Relaxed surfaces of ZnGaSnSb3 (Imm2)

Miller indices refer to the conventional cell with roughly a = 4.5 Å, b = 4.5 Å, c = 18.8 Å. A slab's termination, or an adsorbate's site, needn't be the most stable one. Unless it was free, the lattice is the bulk crystal's, which may come from another functional.

A (001) slab (2 Ga, 6 Sb, 2 Sn and 2 Zn atoms), relaxed in r2SCAN+rVV10 with the first 6 atoms held:
12
Lattice="4.4094 0 0 0 4.4303 0 0 0 31.4539" pbc="T T F"
Ga 2.205 2.215 12.163
Sb 0 2.215 13.622
Zn 0 0 15.012
Sb 2.205 0 16.442
Sn 2.205 2.215 18.171
Sb 0 2.215 19.942
Sb 0 2.215 7.118
Sn 0 0 8.849
Sb 2.205 0 10.654
Ga 0 0 21.443
Sb 2.205 0 22.964
Zn 2.205 2.215 24.183
